Relaxed structures from a DFT study of interstitial H near the interface of Si3N4 on Si(001)

They can include metastable forms and reference structures, such as a clean host or a free molecule. Learned potentials proposed many of the starting structures, and made any amorphous part.

A periodic cell (H36N144Si326), relaxed in HSE06:
506
Lattice="11.5491 11.5491 0 -11.5491 11.5491 0 0.5542 0.4135 28.1478" pbc="T T T"
Si -4.992 8.941 0.03
Si 6.557 8.941 0.03
N -4.679 15.079 0.038
N 6.87 15.079 0.038
N -0.135 5.006 0.113
N -5.001 10.628 0.121
N 6.548 10.628 0.121
N -0.135 16.555 0.113
H 0.095 5.98 0.262
H 0.095 17.529 0.262
N -7.503 15.492 0.471
N 4.046 15.492 0.471
N -7.395 11.767 0.575
N 4.154 11.767 0.575
Si -1.841 12 0.804
Si 9.708 12 0.804
Si -1.623 4.547 0.983
Si -1.833 8.471 0.964
Si -1.623 16.096 0.983
Si -1.833 20.02 0.964
Si 2.491 3.462 1.147
Si 2.491 15.011 1.147
Si -9.002 11.518 1.238
Si 2.547 11.518 1.238
Si -5.902 15.35 1.217
Si 5.647 15.35 1.217
Si 2.821 7.721 1.352
Si -5.907 11.407 1.411
Si 5.642 11.407 1.411
Si 2.821 19.27 1.352
Si -6.334 7.83 1.557
Si 5.215 7.83 1.557
Si -1.585 2.363 2.221
Si -1.585 13.912 2.221
Si 2.129 5.657 2.352
Si -1.775 6.386 2.373
Si 2.129 17.206 2.352
Si -1.775 17.936 2.373
Si -5.658 5.805 2.515
Si -1.916 10.202 2.486
Si 9.633 10.202 2.486
Si -5.658 17.354 2.515
Si -9.382 9.638 2.586
Si 2.167 9.638 2.586
Si -5.557 13.461 2.577
Si 5.992 13.461 2.577
Si -9.278 13.353 2.707
Si 2.271 13.353 2.707
Si -5.83 9.676 2.935
Si 5.719 9.676 2.935
Si 0.186 6.053 3.703
Si -3.515 13.707 3.727
Si 8.034 13.707 3.727
Si 0.186 17.602 3.703
Si 0.203 2.148 3.789
Si -3.67 6.05 3.775
Si 0.1 9.882 3.771
Si 0.203 13.697 3.789
Si -3.67 17.599 3.775
Si 0.1 21.431 3.771
Si 3.971 5.769 3.891
Si 3.971 17.318 3.891
Si -3.723 9.848 3.958
Si 7.826 9.848 3.958
Si -7.401 13.476 4.059
Si 4.148 13.476 4.059
Si -7.705 9.735 4.226
Si 3.844 9.735 4.226
Si -3.62 4.077 5.119
Si 0.182 4.108 5.113
Si 0.168 7.924 5.144
Si -3.62 15.626 5.119
Si 0.182 15.657 5.113
Si 0.168 19.473 5.144
Si 0.165 0.224 5.196
Si -3.695 7.885 5.245
Si 7.854 7.885 5.245
Si -3.655 11.818 5.23
Si 0.165 11.773 5.196
Si 7.894 11.818 5.23
Si 3.952 7.698 5.319
Si -7.501 15.474 5.305
Si 4.048 15.474 5.305
Si 3.952 19.247 5.319
Si -7.542 11.67 5.5
Si 4.007 11.671 5.5
Si -1.722 4.056 6.519
Si -1.722 15.605 6.519
Si 2.063 4.031 6.565
Si -5.618 7.838 6.601
Si 2.023 7.847 6.614
Si 5.931 7.838 6.601
Si -1.739 7.858 6.556
Si -1.739 11.727 6.603
Si 9.81 11.727 6.603
Si -5.529 15.579 6.563
Si 2.063 15.58 6.565
Si 6.02 15.579 6.563
Si -1.739 19.407 6.556
Si 2.023 19.396 6.614
Si -5.536 11.734 6.69
Si 6.013 11.734 6.69
Si -9.536 11.752 6.691
Si 2.013 11.752 6.691
Si -1.739 2.149 7.92
Si -1.737 5.947 7.939
Si -1.739 13.698 7.92
Si -1.737 17.496 7.939
Si 2.038 2.154 7.989
Si -5.581 5.931 7.961
Si 2.054 5.933 7.961
Si 5.968 5.931 7.961
Si -9.481 9.767 7.976
Si -5.577 9.754 7.977
Si -1.743 9.767 7.954
Si 2.068 9.767 7.976
Si 5.972 9.754 7.977
Si 9.806 9.767 7.954
Si -5.573 13.696 7.983
Si 2.038 13.703 7.989
Si 5.976 13.696 7.983
Si 2.054 17.482 7.961
Si -3.663 5.948 9.314
Si 0.162 5.932 9.338
Si 4.009 5.957 9.287
Si -3.665 9.739 9.342
Si 7.884 9.739 9.342
Si -7.531 9.774 9.307
Si 4.018 9.774 9.307
Si -7.542 13.704 9.297
Si -3.641 13.7 9.319
Si 4.007 13.704 9.297
Si 7.908 13.7 9.319
Si -3.663 17.497 9.314
Si 0.162 17.481 9.338
Si 4.009 17.506 9.287
Si 0.136 2.15 9.35
Si 0.167 9.745 9.353
Si 0.136 13.699 9.35
Si 0.167 21.294 9.353
Si -7.533 11.734 10.596
Si -3.659 11.733 10.604
Si 0.166 11.724 10.627
Si 4.016 11.734 10.596
Si 7.89 11.733 10.604
Si 11.715 11.724 10.627
Si -3.671 4.066 10.717
Si 0.165 4.061 10.743
Si 3.998 4.071 10.682
Si -3.678 7.818 10.742
Si 0.177 7.817 10.748
Si 4.014 7.846 10.7
Si 7.871 7.818 10.742
Si -3.671 15.615 10.717
Si 0.165 15.61 10.743
Si 3.998 15.62 10.682
Si 0.177 19.366 10.748
Si 4.014 19.395 10.7
Si -5.601 11.772 11.922
Si 5.949 11.772 11.922
Si -1.752 11.672 11.967
Si 9.797 11.672 11.967
Si -9.446 11.754 11.957
Si 2.103 11.754 11.957
Si -5.636 15.635 12.044
Si 5.913 15.635 12.044
Si -1.754 4.072 12.091
Si 2.109 4.08 12.096
Si -5.632 7.829 12.101
Si -1.754 7.784 12.109
Si 2.118 7.83 12.122
Si 5.917 7.829 12.101
Si -1.754 15.621 12.091
Si 2.109 15.629 12.096
Si -1.754 19.333 12.109
Si 2.118 19.379 12.122
Si -5.572 9.87 13.278
Si 2.074 9.856 13.329
Si 5.978 9.87 13.278
Si -1.743 13.609 13.266
Si 9.806 13.609 13.266
Si -5.667 13.675 13.313
Si 5.882 13.675 13.313
Si 2.074 21.405 13.329
Si 2.145 2.103 13.352
Si -1.754 9.759 13.355
Si 9.795 9.759 13.355
Si 2.145 13.652 13.352
Si -1.749 5.918 13.594
Si 2.138 5.93 13.601
Si 5.881 5.913 13.562
Si -1.749 17.467 13.594
Si 2.138 17.479 13.601
Si 5.881 17.462 13.562
Si -3.695 13.571 14.528
Si 7.854 13.571 14.528
Si 0.178 2.024 14.591
Si -7.503 10.02 14.569
Si 4.046 10.02 14.569
Si 0.178 13.573 14.591
Si -3.686 9.74 14.679
Si 7.863 9.74 14.679
Si 0.158 9.779 14.712
Si 0.158 21.328 14.712
Si -7.524 13.741 14.789
Si 4.025 13.741 14.789
Si -3.738 5.846 14.922
Si -3.738 17.395 14.922
Si 0.211 5.924 14.985
Si 0.211 17.473 14.985
Si 4.024 5.923 15.112
Si 4.024 17.472 15.112
Si -3.7 11.724 15.923
Si 7.849 11.724 15.923
Si -7.435 8.219 15.971
Si 4.114 8.219 15.971
Si 0.094 11.726 16.017
Si 11.644 11.726 16.017
Si 0.171 3.79 16.096
Si -3.777 7.869 16.148
Si 7.772 7.869 16.148
Si -7.536 11.828 16.124
Si 4.013 11.828 16.124
Si -3.684 15.288 16.079
Si 0.171 15.339 16.096
Si 7.865 15.288 16.079
Si 0.287 7.979 16.244
Si 0.287 19.528 16.244
Si -7.553 15.354 16.571
Si 3.997 15.354 16.571
H -1.931 9.808 17.123
H 9.618 9.808 17.123
Si -1.75 3.151 17.281
Si -1.806 8.318 17.306
Si -1.862 12.23 17.278
Si 9.688 12.23 17.278
Si -1.75 14.7 17.281
Si -1.806 19.867 17.306
Si 2.353 8.681 17.393
Si -5.52 11.703 17.386
Si 6.029 11.703 17.386
Si -9.557 11.788 17.395
Si 1.992 11.788 17.395
Si 2.353 20.23 17.393
Si -5.646 8.53 17.46
Si 5.903 8.53 17.46
Si -5.379 14.763 17.647
Si 6.17 14.763 17.647
Si 1.813 3.309 17.73
Si 1.813 14.858 17.73
N -5.466 10.133 18.168
N 6.083 10.133 18.168
N -9.438 10.247 18.251
N 2.111 10.247 18.251
N 1.631 1.641 18.473
N 2.771 7.434 18.543
N -5.269 13.101 18.456
N 6.28 13.101 18.456
N 1.631 13.19 18.473
N 2.771 18.983 18.543
N -5.901 7.378 18.735
N 5.648 7.378 18.735
H -5.172 6.676 18.807
H 6.377 6.676 18.807
N -1.738 3.991 18.87
N 1.342 4.522 18.94
H 0.04 7.195 18.884
H -4.726 10.095 18.877
H 6.823 10.095 18.877
N -1.738 15.54 18.87
N -4.895 15.881 18.943
N 6.654 15.881 18.943
N 1.342 16.071 18.94
H 0.04 18.744 18.884
N 4.022 5.098 19.432
Si 4.176 6.832 19.407
N -0.406 9.885 19.431
Si -1.607 11.15 19.392
Si 9.943 11.15 19.392
N 4.022 16.647 19.432
Si 4.176 18.381 19.407
N -0.406 21.434 19.431
Si 1.359 7.335 19.534
Si 1.359 18.884 19.534
Si -1.715 8.714 19.615
Si -1.715 20.263 19.615
Si -3.316 4.065 19.669
Si -3.316 15.614 19.669
Si -0.212 4.242 19.756
Si 1.254 10.149 19.785
Si -0.212 15.791 19.756
Si 1.254 21.699 19.785
Si 0.795 1.365 20.041
Si 0.795 12.914 20.041
N -2.781 10.075 20.121
N 8.768 10.075 20.121
N -0.863 12.414 20.213
N 10.686 12.414 20.213
Si -5.128 13.245 20.216
Si 6.421 13.245 20.216
Si -6.173 15.852 20.188
Si 5.376 15.852 20.188
Si 2.476 4.896 20.261
Si 2.476 16.445 20.261
H -1.482 13.192 20.41
H 10.067 13.192 20.41
N 1.641 8.732 20.544
N 1.641 20.281 20.544
N -3.719 14.174 20.613
N 7.83 14.174 20.613
N 0.514 2.921 20.654
N -6.438 14.257 20.704
N 5.112 14.257 20.704
N 0.514 14.471 20.654
N 1.746 6.333 20.813
N -9.942 11.536 20.799
N 1.607 11.536 20.799
N 1.746 17.882 20.813
H -7.539 10.248 20.884
H 4.01 10.248 20.884
N -2.239 7.763 20.987
H -5.403 8.679 21.038
H 6.146 8.679 21.038
N -2.239 19.312 20.987
N -3.147 5.049 21.082
N -3.147 16.598 21.082
N 4.156 7.169 21.181
N 4.156 18.718 21.181
N -0.593 5.059 21.266
N -0.593 16.608 21.266
Si 2.58 7.721 21.527
N -5.547 12.121 21.507
N 6.002 12.121 21.507
Si 2.58 19.27 21.527
H -5.021 5.789 21.6
Si -3.183 9.221 21.598
Si 8.367 9.221 21.598
H -5.021 17.338 21.6
Si -1.945 6.15 21.683
N -4.909 9.236 21.731
N 6.64 9.236 21.731
N -5.763 16.655 21.66
N 5.786 16.655 21.66
Si -1.945 17.699 21.683
N 3.098 4.377 21.808
N 3.098 15.926 21.808
N -7.546 10.406 21.891
N 4.003 10.406 21.891
Si -0.293 3.482 22.04
Si -0.293 15.031 22.04
Si -3.235 15.139 21.99
Si 8.314 15.139 21.99
Si 4.289 5.702 22.207
Si -8.886 11.479 22.227
Si 2.663 11.479 22.227
Si -6.655 13.346 22.159
Si 4.894 13.346 22.159
Si 4.289 17.251 22.207
Si -5.834 10.582 22.292
Si 5.715 10.582 22.292
N -1.756 2.767 22.373
N -8.369 13.128 22.36
N 3.18 13.128 22.36
N -1.756 14.316 22.373
H 0.054 8.738 22.478
H 0.054 20.287 22.478
Si 2.512 3.11 22.831
H -0.524 11.575 22.809
H 11.025 11.576 22.809
Si 2.512 14.659 22.831
N -0.235 7.955 23.049
N -0.235 19.504 23.049
N 2.415 8.08 23.113
N 2.415 19.629 23.113
N 0.83 3.048 23.214
N -2.568 9.542 23.228
N 8.981 9.542 23.228
N 0.83 14.597 23.214
N -2.262 6.42 23.415
N -2.262 17.969 23.415
N -3.538 15.356 23.7
N 8.011 15.356 23.7
Si -1.725 8.084 23.825
N -9.452 10.845 23.798
N 2.097 10.845 23.798
N -0.655 11.532 23.817
N 10.894 11.532 23.817
N -6.102 13.577 23.819
N 5.447 13.577 23.819
Si -1.725 19.633 23.825
N 4.226 5.942 23.913
Si 1.113 7.427 23.938
N -3.318 12.493 23.868
N 8.231 12.494 23.868
Si -2.43 13.961 23.899
Si 9.119 13.961 23.899
N 4.226 17.491 23.913
Si 1.113 18.976 23.938
N -5.483 10.82 24.003
N 6.066 10.82 24.003
N 1.372 5.788 24.106
N 1.372 17.337 24.106
H 4.429 7.928 24.248
Si -2.315 11.079 24.184
Si 9.234 11.079 24.184
H 4.429 19.477 24.248
Si 2.668 9.256 24.308
Si 2.668 20.805 24.308
N 3.087 3.522 24.374
Si -4.954 12.427 24.448
Si 6.595 12.427 24.448
N 3.087 15.071 24.374
Si -3.15 5.323 24.477
H 0.614 5.275 24.545
H 0.614 16.824 24.545
Si -3.15 16.872 24.477
Si 2.839 5.196 24.75
N -7.249 8.832 24.69
N 4.3 8.832 24.69
Si 2.839 16.745 24.75
Si 0.451 2.75 24.838
Si 0.804 11.546 24.773
Si 0.451 14.299 24.838
Si 0.804 23.095 24.773
N -4.502 6.287 24.892
N -4.502 17.836 24.892
Si 5.496 5.634 25.019
Si 5.496 17.183 25.019
N -1.257 2.523 25.064
N -1.257 14.072 25.064
Si -7.08 14.335 25.07
Si 4.47 14.335 25.07
N 1.405 8.445 25.319
Si -5.985 9.769 25.286
Si 5.564 9.769 25.286
N 1.405 19.994 25.319
N 1.302 1.488 25.534
N -1.448 8.402 25.548
N 1.302 13.037 25.534
N -1.448 19.951 25.548
N -6.315 15.683 25.79
N 5.234 15.683 25.79
N 0.407 4.085 25.908
N -2.742 10.832 25.857
N 8.807 10.832 25.857
N 0.407 15.634 25.908
N -2.427 4.887 26.011
N -2.427 16.436 26.011
N 0.344 10.721 26.145
N 0.344 22.27 26.145
Si -1.234 3.725 26.25
N -4.969 12.55 26.191
N 6.58 12.55 26.191
Si -1.234 15.274 26.25
N -4.563 8.832 26.282
N 6.986 8.832 26.282
Si 0.113 9.046 26.253
N -7.618 13.269 26.315
N 3.931 13.269 26.315
Si 0.113 20.595 26.253
Si -4.776 7.066 26.444
Si 6.773 7.066 26.444
Si -2.728 9.221 26.353
Si 8.822 9.221 26.353
N 2.82 5.331 26.491
N -6.789 10.57 26.527
N 4.76 10.57 26.527
N 2.82 16.88 26.491
N 5.197 6.511 26.565
N 5.197 18.06 26.565
Si -9.235 13.261 26.942
Si 2.315 13.261 26.942
H -7.51 10.032 26.984
H 4.039 10.032 26.984
Si -3.548 11.929 27.036
Si 8.001 11.929 27.036
Si -6.505 12.173 27.003
Si 5.044 12.173 27.003
Si 4.446 5.056 27.072
Si 4.446 16.605 27.072
Si 1.427 4.565 27.166
Si 1.427 16.114 27.166
H -1.295 3.242 27.631
H -1.295 14.791 27.631
Si -2.961 5.081 27.68
N -3.758 6.579 27.694
Si -2.961 16.63 27.68
N -3.758 18.128 27.694
Si 0.447 11.078 27.824
Si 0.447 22.627 27.824
N 2.075 3.176 27.942
N -2.518 12.865 27.909
N 9.031 12.865 27.909
N 2.075 14.725 27.942
N 0.048 9.256 28.02
N -9.515 11.883 28
N 2.035 11.883 28
N 0.048 20.805 28.02
H -3.163 7.312 28.069
H 2.994 8.318 28.071
N -2.709 8.994 28.061
N 8.84 8.994 28.061
H -3.788 14.526 28.131
H 7.762 14.526 28.131
H -3.163 18.861 28.069
H 2.994 19.867 28.071
